Relaxed structures from a DFT study of an O vacancy near the interface of amorphous Al2O3 on amorphous InGa3Zn2O8

They can include metastable forms and reference structures, such as a clean host or a free molecule. Learned potentials proposed many of the starting structures, and made any amorphous part.

A periodic cell (Al52Ga30In10O157Zn20, charge +1, net moment 1 μB), relaxed in HSE06:
269
Lattice="11 0 0 0 11 0 0 0 25.3497" pbc="T T T"
Ga 8.377 3.929 0.218
O 7.874 9.339 0.212
O 0.249 9.9 0.275
In 2.523 3.904 0.408
Zn 3.523 0.667 0.599
Zn 7.552 0.296 0.715
O 5.583 7.171 0.717
Ga 9.572 9.065 0.949
Ga 5.524 5.213 0.957
Ga 3.437 7.332 0.982
O 3.67 5.461 1.141
O 8.955 5.492 1.113
O 5.77 3.17 1.2
O 1.507 7.724 1.183
In 10.991 6.18 1.263
O 2.931 2.269 1.629
O 8.981 2.85 1.588
O 0.333 0.972 1.724
Zn 10.93 2.863 1.655
O 3.257 10.111 1.685
Zn 1.416 9.705 1.906
O 8.97 10.534 2.136
O 6.274 0.329 2.18
O 0.751 4.459 2.333
O 9.869 7.781 2.326
Ga 6.03 2.07 2.608
O 3.926 7.833 2.744
O 5.985 5.506 2.781
Zn 8.29 6.389 2.757
Ga 10.274 0.379 3.138
O 7.24 7.995 3.066
Zn 8.683 3.636 3.286
Ga 5.607 7.284 3.309
Ga 2.817 2.007 3.426
Ga 3.843 9.859 3.405
In 7.275 9.996 3.475
O 0.356 9.835 3.592
O 4.638 2.527 3.841
O 7.269 2.418 3.926
Zn 4.774 4.565 3.906
O 0.944 6.717 3.853
Ga 10.709 8.068 3.961
O 2.85 0.334 4.076
Ga 1.266 4.806 4.069
O 9.992 1.841 4.27
O 8.682 5.221 4.287
Zn 2.795 7.129 4.288
O 5.401 9.75 4.365
O 1.766 2.947 4.558
O 3.101 5.209 4.654
O 8.626 10.665 4.936
O 2.946 8.909 4.996
O 5.134 7.213 5.131
Zn 1.606 10.337 5.109
Ga 8.293 1.505 5.208
Ga 5.464 2.436 5.553
O 5.897 4.239 5.608
O 10.033 8.012 5.63
O 0.526 4.696 5.808
Zn 10.682 2.918 5.872
Ga 4.598 8.846 5.943
O 6.631 1.141 6.11
In 7.797 4.975 6.193
Zn 4.805 5.854 6.399
O 8.739 2.849 6.483
In 2.435 3.856 6.511
Zn 10.755 6.332 6.597
O 4.032 2.426 6.729
In 9.108 9.562 6.692
O 0.613 10.299 6.704
O 4.528 10.432 6.975
O 7.092 9.168 7.226
O 0.948 2.487 7.446
O 9.185 5.708 7.449
Ga 6.296 10.805 7.38
O 1.333 7.063 7.487
O 6.312 5.997 7.632
O 3.632 5.076 7.72
Zn 1.494 0.624 7.765
O 4.226 8.038 7.754
Ga 0.874 8.76 7.787
O 8.858 0.261 8.07
Ga 4.432 1.915 8.441
O 10.117 8.841 8.437
In 8.028 2.214 8.465
Ga 3.86 9.77 8.65
O 6.114 1.158 8.693
Zn 2.902 6.702 8.674
In 6.176 7.809 8.762
O 3.14 0.727 8.881
Ga 5.45 4.821 8.932
O 2.051 9.486 8.953
O 7.121 3.984 9.066
Ga 0.368 2.753 9.223
Zn 8.78 5.133 9.225
O 9.639 3.213 9.508
O 4.49 3.288 9.649
O 5.476 9.691 9.614
O 0.262 0.881 9.695
O 1.631 3.951 9.829
Ga 9.593 10.96 9.77
O 4.876 6.292 9.942
O 7.792 7.265 9.942
Ga 9.498 7.896 9.871
O 10.126 6.247 10.303
Zn 1.932 0.059 10.37
Zn 6.274 0.246 10.564
O 8.211 1.011 10.561
O 2.228 6.91 10.674
Ga 3.093 3.344 10.836
O 9.782 9.472 10.933
In 0.782 5.431 11.14
O 2.978 9.838 11.384
O 2.449 1.765 11.559
In 9.125 2.613 11.64
Zn 7.769 6.317 11.736
Ga 4.365 6.395 11.728
O 10.966 3.568 11.947
Ga 2.212 8.312 11.924
O 3.556 4.669 12.044
O 5.325 1.027 12.084
O 8.203 4.473 12.155
O 6.018 6.946 12.39
Zn 3.675 0.175 12.581
O 10.309 1.164 12.832
Ga 9.833 9.077 12.758
Ga 1.098 1.567 12.854
O 8.456 7.86 12.926
O 3.476 7.479 13.023
O 0.616 8.316 12.964
O 0.662 5.633 13.255
Ga 6.193 1.868 13.426
Ga 6.702 8.263 13.526
O 1.962 0.089 13.579
O 8.037 2.127 13.627
O 6.003 3.677 13.705
Al 0.048 4.059 13.655
Al 7.832 4.102 13.843
Zn 4.14 4.183 13.781
O 6.563 10.053 13.816
O 1.29 2.892 14.088
Al 0.729 7.038 14.237
O 9.708 10.062 14.302
Ga 9.447 0.996 14.562
O 9.564 4.052 14.602
O 7.516 5.617 14.807
Al 3.739 7.51 14.859
O 5.553 1.379 15.143
O 4.23 5.727 15.055
O 5.805 7.635 15.112
O 3.346 9.307 15.132
O 10.322 7.29 15.231
Al 1.99 10.486 15.214
O 2.086 6.783 15.279
Al 6.508 10.862 15.35
O 3.324 3.445 15.517
Al 5.907 5.816 15.651
Al 8.787 6.504 15.75
Al 9.944 9.013 15.716
O 8.129 0.365 15.928
O 10.563 1.925 15.893
Al 1.462 2.536 15.862
Al 2.583 5.135 15.904
O 2.294 0.985 16.076
O 8.335 8.258 16.105
O 0.597 9.691 16.097
Al 4.838 2.725 16.176
O 0.884 4.292 16.175
Al 9.905 3.596 16.405
O 5.877 4.149 16.511
O 5.761 9.826 16.544
Al 6.646 8.249 16.746
Al 4.09 9.379 16.761
O 9.072 5.201 16.944
O 8.195 2.878 16.965
O 4.106 7.664 17.014
O 6.788 6.413 17.176
Al 7.412 4.42 17.373
Al 8.117 1.217 17.498
O 2.72 5.332 17.64
O 2.899 10.208 17.643
O 4.407 1.938 17.657
Al 1.126 9.629 17.841
Al 2.768 1.044 17.922
O 1.635 2.551 17.857
Al 1.26 4.386 18.238
Al 2.952 7.001 18.163
O 6.676 0.63 18.346
O 10.406 3.494 18.256
O 1.5 7.971 18.275
O 10.373 9.173 18.444
O 6.968 8.564 18.475
O 9.482 0.867 18.584
Al 0.04 1.858 18.629
O 0.221 5.775 18.647
O 0.992 0.244 18.663
Al 7.358 6.856 18.938
Al 9.574 5.084 18.991
O 7.609 4.791 19.092
O 9.091 6.873 19.134
Al 10.845 7.478 19.05
Al 5.251 1.563 19.192
Al 6.519 10.078 19.388
Al 9.624 10.348 19.527
O 4.841 9.374 19.641
O 3.506 0.938 19.671
O 3.564 6.842 19.792
O 1.979 4.302 20.043
O 6.045 2.926 20.121
O 6.056 6.457 20.08
O 8.091 10.091 20.304
O 0.591 1.913 20.376
Al 1.19 0.214 20.482
Al 6.235 4.718 20.508
O 5.824 0.474 20.621
Al 4.989 7.84 20.624
O 9.884 4.704 20.714
O 2.222 9.804 20.71
Al 3.946 10.501 20.684
Al 3.037 5.526 20.811
O 0.263 7.541 20.779
O 10.618 10.526 21.002
Al 1.442 3.129 21.233
O 4.456 4.614 21.383
Al 6.647 1.851 21.468
Al 0.146 5.825 21.577
Al 1.836 8.164 21.58
O 6.305 8.576 21.626
O 1.908 6.277 21.943
O 3.685 8.212 21.895
Al 7.646 9.55 21.927
O 8.324 2.343 21.955
O 7.256 4.881 22.033
Al 8.936 4.219 22.149
O 2.779 2.465 22.241
O 0.564 4.034 22.417
O 4.067 10.938 22.479
Al 4.229 3.414 22.665
O 9.115 8.95 22.739
Al 10.543 10.015 22.688
O 5.709 2.463 22.845
O 9.863 5.985 22.815
O 7.21 0.07 22.886
Al 2.596 0.806 22.911
O 0.928 8.943 23.071
Al 8.535 1.371 23.44
O 5.052 6.372 23.444
Al 6.615 5.74 23.452
Al 4.297 7.909 23.488
Al 9.282 7.386 23.614
Al 5.488 10.803 23.557
O 10.091 0.462 23.764
O 9.32 3.711 23.922
Al 0.083 3.965 24.069
O 7.619 7.065 24.076
O 5.463 9.138 24.164
O 4.106 3.493 24.419
O 2.081 0.51 24.528
O 2.951 8.019 24.628
Al 5.763 2.592 24.772
O 6.689 4.552 24.829
Al 1.134 8.409 24.809
O 5.147 0.873 24.904
O 7.592 1.871 24.86
O 0.956 5.138 25.027
O 10.356 7.703 24.979
O 0.541 2.571 25.053
Al 6.64 8.176 25.089
Al 0.436 0.744 25.209

A periodic cell (Al52Ga30In10O157Zn20), relaxed in HSE06:
269
Lattice="11 0 0 0 11 0 0 0 25.3497" pbc="T T T"
Ga 8.376 3.934 0.227
O 7.86 9.345 0.224
O 0.256 9.905 0.27
In 2.538 3.903 0.386
Zn 3.523 0.67 0.548
Zn 7.482 0.278 0.667
O 5.588 7.193 0.723
Ga 5.529 5.223 0.942
Ga 9.573 9.078 0.943
Ga 3.445 7.339 0.968
O 3.675 5.468 1.137
O 8.96 5.493 1.133
O 5.807 3.177 1.202
In 10.992 6.189 1.247
O 1.514 7.729 1.176
O 2.955 2.28 1.619
O 8.988 2.858 1.603
Zn 10.935 2.875 1.647
O 0.351 0.984 1.719
O 3.269 10.135 1.688
Zn 1.43 9.712 1.887
O 8.978 10.534 2.141
O 6.277 0.33 2.188
O 0.748 4.474 2.332
O 9.877 7.79 2.328
Ga 6.046 2.074 2.606
O 3.929 7.843 2.737
O 5.989 5.51 2.771
Zn 8.305 6.396 2.767
Ga 10.289 0.386 3.119
O 7.252 7.993 3.087
Zn 8.681 3.647 3.29
Ga 5.612 7.289 3.288
Ga 2.828 2.009 3.409
Ga 3.856 9.875 3.401
In 7.293 9.998 3.468
O 0.372 9.842 3.587
O 4.65 2.531 3.836
O 7.276 2.415 3.94
Zn 4.783 4.567 3.897
O 0.957 6.726 3.864
Ga 10.722 8.078 3.956
O 2.868 0.346 4.089
Ga 1.274 4.814 4.062
O 10.003 1.826 4.281
O 8.683 5.222 4.303
Zn 2.81 7.137 4.28
O 5.413 9.756 4.363
O 1.778 2.951 4.544
O 3.111 5.211 4.653
O 2.956 8.916 4.995
O 8.62 10.655 4.957
O 5.134 7.213 5.117
Zn 1.615 10.341 5.102
Ga 8.305 1.497 5.217
Ga 5.479 2.435 5.545
O 5.902 4.24 5.607
O 10.05 8.011 5.629
O 0.535 4.692 5.801
Zn 10.688 2.92 5.866
Ga 4.611 8.847 5.933
O 6.641 1.145 6.123
In 7.8 4.968 6.209
Zn 4.809 5.86 6.392
O 8.752 2.839 6.496
In 2.449 3.851 6.492
Zn 10.762 6.327 6.593
O 4.043 2.42 6.72
In 9.116 9.552 6.701
O 0.624 10.29 6.703
O 4.545 10.424 6.975
O 7.101 9.158 7.235
O 0.957 2.487 7.442
Ga 6.312 10.8 7.385
O 9.2 5.697 7.457
O 1.347 7.049 7.485
O 6.316 5.997 7.626
O 3.642 5.066 7.715
O 4.236 8.028 7.748
Zn 1.493 0.622 7.758
Ga 0.885 8.747 7.782
O 8.86 0.248 8.086
Ga 4.434 1.902 8.432
O 10.13 8.816 8.435
In 8.037 2.208 8.484
Ga 3.87 9.756 8.643
O 6.116 1.15 8.7
Zn 2.907 6.688 8.684
In 6.182 7.8 8.765
O 3.142 0.709 8.861
Ga 5.442 4.811 8.92
O 7.122 3.983 9.042
O 2.064 9.459 8.955
Ga 0.374 2.745 9.218
Zn 8.788 5.135 9.239
O 9.651 3.216 9.529
O 4.483 3.274 9.643
O 5.482 9.682 9.618
O 0.266 0.87 9.684
Ga 9.589 10.965 9.793
O 1.622 3.936 9.855
O 4.873 6.279 9.934
O 7.807 7.244 9.932
Ga 9.514 7.885 9.88
O 10.151 6.242 10.314
Zn 1.942 0.036 10.355
Zn 6.272 0.247 10.57
O 8.212 1.028 10.565
O 2.25 6.875 10.703
Ga 3.092 3.316 10.842
O 9.776 9.466 10.938
In 0.774 5.396 11.197
O 2.983 9.815 11.379
O 2.446 1.722 11.532
In 9.155 2.628 11.669
Zn 7.744 6.318 11.735
Ga 4.329 6.388 11.717
Ga 2.204 8.301 11.936
O 10.974 3.573 12.049
O 3.561 4.644 12.043
O 5.313 1.024 12.085
O 8.174 4.475 12.131
O 5.991 6.96 12.367
Zn 3.672 0.15 12.59
O 10.298 1.101 12.794
Ga 1.084 1.512 12.823
Ga 9.823 9.075 12.773
O 8.435 7.864 12.919
O 3.465 7.473 13.036
O 0.6 8.301 12.96
O 0.718 5.625 13.294
Ga 6.191 1.868 13.424
Ga 6.678 8.262 13.517
O 1.955 0.04 13.575
O 8.036 2.115 13.607
O 6.005 3.676 13.7
Al 0.145 4.054 13.812
Al 7.833 4.109 13.828
Zn 4.137 4.168 13.787
O 6.542 10.052 13.806
O 1.369 2.797 14.046
Al 0.73 7.045 14.255
O 9.714 10.047 14.324
Ga 9.443 0.979 14.547
O 9.541 4.036 14.582
O 7.507 5.627 14.789
Al 3.736 7.51 14.87
O 5.542 1.381 15.14
O 4.214 5.721 15.05
O 5.792 7.631 15.105
O 3.352 9.304 15.143
O 10.315 7.292 15.239
Al 1.991 10.475 15.229
O 2.084 6.812 15.304
Al 6.49 10.86 15.343
O 3.322 3.443 15.524
Al 5.897 5.813 15.641
Al 8.772 6.511 15.747
Al 1.495 2.523 15.832
Al 9.958 9.014 15.757
O 8.112 0.366 15.907
O 10.561 1.919 15.852
O 0.838 4.296 15.9
Al 2.543 5.133 15.876
O 2.308 0.97 16.087
O 8.33 8.263 16.109
O 0.608 9.694 16.125
Al 4.83 2.721 16.189
Al 9.888 3.586 16.375
O 5.872 4.15 16.501
O 5.752 9.817 16.533
Al 6.641 8.25 16.745
Al 4.086 9.365 16.776
O 9.064 5.196 16.924
O 8.186 2.873 16.954
O 4.102 7.646 17.02
O 6.785 6.412 17.161
Al 7.407 4.417 17.363
Al 8.098 1.209 17.48
O 2.652 5.306 17.617
O 4.401 1.952 17.674
O 2.908 10.199 17.661
O 1.633 2.596 17.803
Al 2.759 1.038 17.947
Al 1.147 9.642 17.895
O 10.418 3.502 18.204
Al 2.931 6.977 18.154
O 1.482 7.947 18.244
O 6.659 0.621 18.319
Al 1.283 4.359 18.368
O 10.374 9.175 18.425
O 9.472 0.857 18.544
O 6.939 8.563 18.474
Al 0.03 1.849 18.604
O 1.015 0.282 18.678
O 0.226 5.753 18.666
Al 7.353 6.859 18.924
Al 9.564 5.081 18.971
Al 10.84 7.472 19.029
O 7.608 4.796 19.078
O 9.09 6.874 19.078
Al 5.253 1.551 19.211
Al 6.505 10.092 19.406
Al 9.613 10.347 19.504
O 3.538 0.917 19.668
O 4.834 9.384 19.659
O 3.567 6.808 19.775
O 6.045 2.946 20.117
O 2.006 4.269 20.081
O 6.062 6.461 20.076
O 0.519 1.974 20.326
O 8.088 10.062 20.281
Al 6.237 4.726 20.515
Al 1.158 0.253 20.615
O 5.901 0.498 20.619
Al 4.998 7.845 20.62
O 2.133 9.701 20.555
O 9.857 4.719 20.698
Al 3.812 10.432 20.674
Al 3.05 5.516 20.834
O 0.23 7.518 20.76
O 10.557 10.531 20.979
Al 1.428 3.082 21.272
O 4.482 4.633 21.409
Al 6.668 1.877 21.459
Al 1.801 8.156 21.537
Al 0.128 5.824 21.562
O 6.318 8.572 21.631
O 1.895 6.277 21.926
O 3.671 8.23 21.868
Al 7.661 9.559 21.923
O 8.338 2.359 21.971
O 7.262 4.891 22.036
Al 8.948 4.229 22.158
O 2.781 2.528 22.295
O 0.516 4.038 22.404
O 4.023 10.94 22.443
Al 4.243 3.413 22.68
O 9.139 8.991 22.747
Al 10.591 10.073 22.677
Al 2.45 0.78 22.815
O 5.726 2.462 22.848
O 9.856 6.006 22.804
O 7.219 0.071 22.895
O 0.916 8.906 23.053
Al 8.527 1.36 23.443
Al 6.624 5.765 23.446
O 5.066 6.417 23.447
Al 4.289 7.945 23.465
Al 5.455 10.83 23.502
Al 9.294 7.421 23.595
O 10.08 0.479 23.798
O 9.323 3.752 23.943
Al 0.085 3.979 24.069
O 7.629 7.093 24.064
O 5.451 9.167 24.147
O 4.157 3.526 24.439
O 2.097 0.527 24.525
O 2.954 8.031 24.62
Al 5.783 2.593 24.771
O 6.701 4.585 24.832
Al 1.135 8.412 24.794
O 5.186 0.867 24.903
O 7.604 1.895 24.863
O 0.973 5.152 25.016
O 10.351 7.708 24.986
O 0.554 2.593 25.059
Al 6.626 8.194 25.063
Al 0.454 0.757 25.192
